Relaxed structures: Pm-3n Nb3Au(100) on P-3m1 Ge2Sb2Te5(0001)

3 cells of Nb3Au(100) on 5 of Ge2Sb2Te5(0001), with [011] along [1-100]; the film is strained by −0.1% and −3.9% in the plane and +1.7% along its normal. The learned potential PET-MAD placed the film on the substrate, for up to three pairs of terminations. DFT then relaxed up to 6 Å on each side of the interface, with the rest of the substrate held and the rest of the film rigid, and the same atoms of each slab alone.

The interface (15 Au, 20 Ge, 45 Nb, 20 Sb and 50 Te atoms), relaxed in r2SCAN+rVV10:
150
Lattice="0 7.3495 0 -10.6082 -3.6748 0 0 0 60.48" pbc="T T F"
Te -8.483 -2.448 7.363
Te -10.605 1.227 7.363
Te -6.362 1.227 7.363
Te -2.118 1.227 7.363
Te -4.24 4.902 7.363
Sb -10.603 -3.671 9.068
Sb -8.481 0.004 9.068
Sb -4.238 0.004 9.068
Sb -6.359 3.679 9.068
Sb -2.116 3.679 9.068
Te -10.606 -1.223 11.084
Te -6.363 -1.223 11.084
Te -8.485 2.452 11.084
Te -4.241 2.452 11.084
Te -2.12 6.127 11.084
Ge -8.486 -2.45 12.744
Ge -6.365 1.225 12.744
Ge -2.122 1.225 12.744
Ge -4.243 4.9 12.744
Ge 0 4.9 12.744
Te -8.486 0 14.463
Te -4.243 0 14.463
Te 0 0 14.463
Te -6.365 3.675 14.463
Te -2.122 3.675 14.463
Ge -6.365 -1.225 16.182
Ge -8.486 2.45 16.182
Ge -4.243 2.45 16.182
Ge 0 2.45 16.182
Ge -2.122 6.125 16.182
Te -8.486 -2.45 17.841
Te -6.365 1.225 17.841
Te -2.122 1.225 17.841
Te -4.243 4.9 17.841
Te 0 4.9 17.841
Sb -8.486 0 19.87
Sb -4.243 0 19.87
Sb 0 0 19.87
Sb -6.365 3.675 19.87
Sb -2.122 3.675 19.87
Te -6.365 -1.225 21.573
Te -8.486 2.45 21.573
Te -4.243 2.45 21.573
Te 0 2.45 21.573
Te -2.122 6.125 21.573
Te -8.486 -2.45 24.683
Te -6.365 1.225 24.683
Te -2.122 1.225 24.683
Te -4.243 4.9 24.683
Te 0 4.9 24.683
Sb -8.486 0 26.386
Sb -4.243 0 26.386
Sb 0 0 26.386
Sb -6.365 3.675 26.386
Sb -2.122 3.675 26.386
Te -6.365 -1.225 28.415
Te -8.486 2.45 28.415
Te -4.243 2.45 28.415
Te 0 2.45 28.415
Te -2.122 6.125 28.415
Ge -8.486 -2.45 30.074
Ge -6.365 1.225 30.074
Ge -2.122 1.225 30.074
Ge -4.243 4.9 30.074
Ge 0 4.9 30.074
Te -8.486 0 31.793
Te -4.243 0 31.793
Te 0 0 31.793
Te -6.365 3.675 31.793
Te -2.122 3.675 31.793
Ge -6.365 -1.225 33.512
Ge -8.486 2.45 33.512
Ge -4.243 2.45 33.512
Ge 0 2.45 33.512
Ge -2.122 6.125 33.512
Te -0.01 4.937 34.938
Te -2.105 1.244 35.094
Te -8.492 -2.476 35.231
Te -6.375 1.248 35.223
Te -4.281 4.96 35.172
Sb -6.339 3.678 36.635
Sb -1.587 3.804 37.36
Sb -0.11 6.358 37.389
Sb -9.382 0.176 37.99
Sb -4.033 -0.701 39.188
Te -3.661 2.047 39.86
Te -6.697 -1.438 40.136
Te -7.676 2.071 40.128
Te -10.422 -2.517 40.174
Te -1.307 4.633 40.354
Nb -9.242 -0.077 41.066
Nb -2.143 -0.132 41.233
Nb -5.64 3.562 41.311
Nb -4.72 -1.051 42.308
Nb -1.122 2.631 42.508
Nb -6.622 0.761 42.713
Au -3.876 1.75 42.661
Nb -3.025 4.563 42.735
Au -7.453 -1.957 42.766
Nb -8.272 2.683 42.769
Au -0.289 5.472 42.767
Nb -10.086 -2.852 42.911
Nb -9.228 -0.071 43.895
Nb -2.125 -0.046 43.902
Nb -5.68 3.55 43.888
Nb -4.774 0.828 45.229
Au -3.957 5.471 45.234
Nb -6.573 -0.986 45.299
Au -7.446 1.76 45.306
Au -0.407 1.8 45.336
Nb -3.049 2.701 45.269
Nb -1.27 4.521 45.278
Nb -8.323 -2.825 45.37
Nb -10.111 2.668 45.359
Nb -5.663 3.589 46.625
Nb -9.2 -0.079 46.67
Nb -2.147 -0.104 46.657
Nb -10.116 -2.847 47.923
Au -7.441 -1.915 47.925
Nb -4.767 -0.987 47.921
Nb -6.58 0.828 47.923
Au -3.905 1.759 47.925
Nb -8.303 2.688 47.921
Nb -1.231 2.688 47.921
Nb -3.044 4.503 47.923
Au -0.369 5.434 47.925
Nb -9.212 -0.083 49.278
Nb -2.14 -0.083 49.278
Nb -5.676 3.592 49.278
Au -7.442 1.752 50.482
Au -0.37 1.752 50.482
Au -3.906 5.427 50.482
Nb -8.3 -2.854 50.56
Nb -6.579 -0.983 50.567
Nb -4.764 0.821 50.56
Nb -10.115 2.692 50.567
Nb -3.043 2.692 50.567
Nb -1.228 4.496 50.56
Nb -9.214 -0.078 51.974
Nb -2.142 -0.078 51.974
Nb -5.678 3.597 51.974
Nb -10.134 -2.796 53.021
Nb -4.749 -1.046 53.027
Nb -6.598 0.879 53.021
Nb -8.285 2.628 53.027
Nb -1.213 2.628 53.027
Nb -3.062 4.554 53.021
Au -7.442 -1.917 53.165
Au -3.906 1.758 53.165
Au -0.37 5.433 53.165

The strained slab of Pm-3n Nb3Au(100) alone (15 Au and 45 Nb atoms), relaxed in r2SCAN+rVV10:
60
Lattice="0 7.3495 0 -10.6082 -3.6748 0 0 0 25.6" pbc="T T F"
Nb -9.246 -0.077 6.924
Nb -2.176 -0.078 6.924
Nb -5.711 3.597 6.925
Au -7.482 -1.918 7.894
Au -3.944 1.759 7.894
Au -0.409 5.432 7.892
Nb -10.189 -2.808 8.207
Nb -4.774 -1.024 8.207
Nb -6.65 0.868 8.21
Nb -8.311 2.651 8.215
Nb -1.236 2.652 8.209
Nb -3.114 4.543 8.214
Nb -9.249 -0.079 9.408
Nb -2.177 -0.078 9.408
Nb -5.713 3.596 9.409
Nb -8.347 -2.832 10.702
Nb -6.611 -0.997 10.682
Nb -4.811 0.843 10.698
Nb -10.147 2.679 10.681
Nb -3.075 2.679 10.685
Nb -1.275 4.517 10.699
Au -7.479 1.758 10.814
Au -0.407 1.759 10.812
Au -3.944 5.435 10.813
Nb -9.247 -0.075 12.12
Nb -2.174 -0.075 12.12
Nb -5.71 3.6 12.12
Nb -10.15 -2.84 13.38
Au -7.476 -1.909 13.382
Nb -4.802 -0.981 13.378
Nb -6.614 0.835 13.38
Au -3.94 1.766 13.382
Nb -8.338 2.694 13.378
Nb -1.266 2.694 13.378
Nb -3.078 4.509 13.38
Au -0.404 5.44 13.382
Nb -9.247 -0.077 14.735
Nb -2.175 -0.077 14.735
Nb -5.711 3.598 14.735
Au -7.476 1.759 15.94
Au -0.404 1.759 15.94
Au -3.94 5.433 15.94
Nb -8.335 -2.848 16.018
Nb -6.614 -0.977 16.024
Nb -4.798 0.827 16.018
Nb -10.15 2.698 16.024
Nb -3.078 2.698 16.024
Nb -1.262 4.502 16.018
Nb -9.248 -0.071 17.431
Nb -2.176 -0.071 17.431
Nb -5.712 3.603 17.431
Nb -10.168 -2.79 18.478
Nb -4.783 -1.04 18.484
Nb -6.632 0.885 18.478
Nb -8.319 2.635 18.484
Nb -1.247 2.635 18.484
Nb -3.096 4.56 18.478
Au -7.477 -1.911 18.622
Au -3.941 1.764 18.622
Au -0.405 5.439 18.622

The interface (15 Au, 20 Ge, 45 Nb, 20 Sb and 50 Te atoms), relaxed in r2SCAN+rVV10:
150
Lattice="0 7.3495 0 -10.6082 -3.6748 0 0 0 60.48" pbc="T T F"
Te -8.483 -2.448 7.284
Te -10.605 1.227 7.284
Te -6.362 1.227 7.284
Te -2.118 1.227 7.284
Te -4.24 4.902 7.284
Sb -10.603 -3.671 8.989
Sb -8.481 0.004 8.989
Sb -4.238 0.004 8.989
Sb -6.359 3.679 8.989
Sb -2.116 3.679 8.989
Te -10.606 -1.223 11.005
Te -6.363 -1.223 11.005
Te -8.485 2.452 11.005
Te -4.241 2.452 11.005
Te -2.12 6.127 11.005
Ge -8.486 -2.45 12.665
Ge -6.365 1.225 12.665
Ge -2.122 1.225 12.665
Ge -4.243 4.9 12.665
Ge 0 4.9 12.665
Te -8.486 0 14.384
Te -4.243 0 14.384
Te 0 0 14.384
Te -6.365 3.675 14.384
Te -2.122 3.675 14.384
Ge -6.365 -1.225 16.102
Ge -8.486 2.45 16.102
Ge -4.243 2.45 16.102
Ge 0 2.45 16.102
Ge -2.122 6.125 16.102
Te -8.486 -2.45 17.762
Te -6.365 1.225 17.762
Te -2.122 1.225 17.762
Te -4.243 4.9 17.762
Te 0 4.9 17.762
Sb -8.486 0 19.791
Sb -4.243 0 19.791
Sb 0 0 19.791
Sb -6.365 3.675 19.791
Sb -2.122 3.675 19.791
Te -6.365 -1.225 21.494
Te -8.486 2.45 21.494
Te -4.243 2.45 21.494
Te 0 2.45 21.494
Te -2.122 6.125 21.494
Te -8.486 -2.45 24.604
Te -6.365 1.225 24.604
Te -2.122 1.225 24.604
Te -4.243 4.9 24.604
Te 0 4.9 24.604
Sb -8.486 0 26.307
Sb -4.243 0 26.307
Sb 0 0 26.307
Sb -6.365 3.675 26.307
Sb -2.122 3.675 26.307
Te -6.365 -1.225 28.336
Te -8.486 2.45 28.336
Te -4.243 2.45 28.336
Te 0 2.45 28.336
Te -2.122 6.125 28.336
Ge -8.486 -2.45 29.995
Ge -6.365 1.225 29.995
Ge -2.122 1.225 29.995
Ge -4.243 4.9 29.995
Ge 0 4.9 29.995
Te -8.486 0 31.714
Te -4.243 0 31.714
Te 0 0 31.714
Te -6.365 3.675 31.714
Te -2.122 3.675 31.714
Ge -6.365 -1.225 33.433
Ge -8.486 2.45 33.433
Ge -4.243 2.45 33.433
Ge 0 2.45 33.433
Ge -2.122 6.125 33.433
Te -10.586 1.255 34.923
Te -8.428 -2.512 35.103
Te -6.385 1.187 35.143
Te -2.087 1.276 35.118
Te -4.252 4.954 35.076
Sb -4.291 -0.041 36.753
Sb -1.856 3.402 37.258
Sb -7.051 3.487 37.283
Sb -9.53 0.088 37.351
Sb -9.627 2.688 38.634
Te -6.32 -1.332 38.736
Te -2.125 1.213 39.053
Te -2.254 5.16 39.893
Te -9.496 -1.527 40.143
Te -5.839 2.063 40.063
Nb -5.082 -0.687 41.427
Nb -10.413 1.153 41.429
Nb -1.504 2.923 41.513
Nb -8.632 3.004 41.477
Au -4.25 3.95 41.497
Nb -6.901 4.868 41.488
Au -7.764 0.304 41.574
Nb -3.423 1.175 41.584
Au -0.726 0.221 41.659
Nb -2.447 5.691 42.783
Nb -9.445 -1.638 42.91
Nb -5.952 2.048 42.877
Nb -6.816 -0.768 44.019
Nb -3.295 2.916 44.002
Nb -10.34 2.919 44.056
Au -0.627 3.872 44.126
Au -4.172 0.169 44.157
Nb -8.563 1.104 44.197
Nb -1.507 1.097 44.239
Au -7.689 3.852 44.176
Nb -5.009 4.78 44.173
Nb -9.456 -1.668 45.515
Nb -5.911 1.994 45.509
Nb -2.374 5.676 45.464
Nb -4.979 -0.794 46.764
Au -7.657 0.136 46.76
Au -0.585 0.137 46.76
Nb -10.332 1.068 46.763
Nb -3.26 1.068 46.763
Nb -8.515 2.881 46.764
Nb -1.443 2.881 46.764
Au -4.121 3.811 46.76
Nb -6.796 4.743 46.763
Nb -9.426 -1.698 48.086
Nb -5.89 1.977 48.086
Nb -2.354 5.652 48.086
Nb -6.798 -0.792 49.419
Au -4.122 0.136 49.359
Nb -8.519 1.061 49.419
Nb -1.447 1.061 49.419
Nb -10.334 2.883 49.419
Nb -3.262 2.883 49.419
Au -7.658 3.81 49.359
Au -0.586 3.81 49.359
Nb -4.983 4.735 49.419
Nb -9.43 -1.709 50.738
Nb -5.894 1.966 50.738
Nb -2.358 5.641 50.738
Nb -4.965 -0.774 51.941
Nb -10.346 1.041 51.943
Nb -3.274 1.041 51.943
Nb -8.501 2.9 51.941
Nb -1.428 2.901 51.941
Nb -6.81 4.716 51.943
Au -7.662 0.125 52.137
Au -0.589 0.125 52.137
Au -4.125 3.799 52.137
Nb -9.433 -1.713 53.183
Nb -5.897 1.961 53.183
Nb -2.361 5.636 53.183

The strained slab of Pm-3n Nb3Au(100) alone (15 Au and 45 Nb atoms), relaxed in r2SCAN+rVV10:
60
Lattice="0 7.3495 0 -10.6082 -3.6748 0 0 0 25.6" pbc="T T F"
Au -7.669 0.18 6.943
Au -0.597 0.18 6.943
Au -4.133 3.854 6.943
Nb -4.995 -0.726 7.127
Nb -10.342 1.085 7.126
Nb -3.27 1.085 7.126
Nb -8.531 2.949 7.127
Nb -1.459 2.949 7.127
Nb -6.806 4.76 7.126
Nb -9.437 -1.658 8.203
Nb -5.901 2.017 8.203
Nb -2.365 5.692 8.203
Nb -6.793 -0.759 9.571
Nb -8.547 1.119 9.571
Nb -1.475 1.119 9.571
Nb -10.329 2.915 9.571
Nb -3.257 2.915 9.571
Nb -5.011 4.794 9.571
Au -4.134 0.179 9.664
Au -7.67 3.854 9.664
Au -0.598 3.854 9.664
Nb -9.438 -1.657 10.928
Nb -5.902 2.018 10.928
Nb -2.366 5.692 10.928
Nb -4.993 -0.75 12.213
Au -7.671 0.18 12.21
Au -0.599 0.18 12.21
Nb -10.346 1.112 12.213
Nb -3.274 1.112 12.213
Nb -8.529 2.925 12.213
Nb -1.457 2.925 12.213
Au -4.135 3.855 12.21
Nb -6.81 4.787 12.213
Nb -9.441 -1.654 13.536
Nb -5.905 2.021 13.536
Nb -2.369 5.696 13.536
Au -4.136 0.18 14.809
Au -7.673 3.854 14.809
Au -0.6 3.854 14.809
Nb -6.812 -0.748 14.869
Nb -8.533 1.104 14.869
Nb -1.461 1.104 14.869
Nb -10.348 2.927 14.869
Nb -3.276 2.927 14.869
Nb -4.997 4.779 14.869
Nb -9.444 -1.665 16.188
Nb -5.908 2.01 16.188
Nb -2.372 5.685 16.188
Nb -4.979 -0.73 17.391
Nb -10.361 1.085 17.393
Nb -3.289 1.085 17.393
Nb -8.515 2.944 17.391
Nb -1.443 2.944 17.391
Nb -6.825 4.76 17.393
Au -7.676 0.169 17.587
Au -0.604 0.169 17.587
Au -4.14 3.843 17.587
Nb -9.447 -1.669 18.632
Nb -5.911 2.005 18.632
Nb -2.375 5.68 18.632
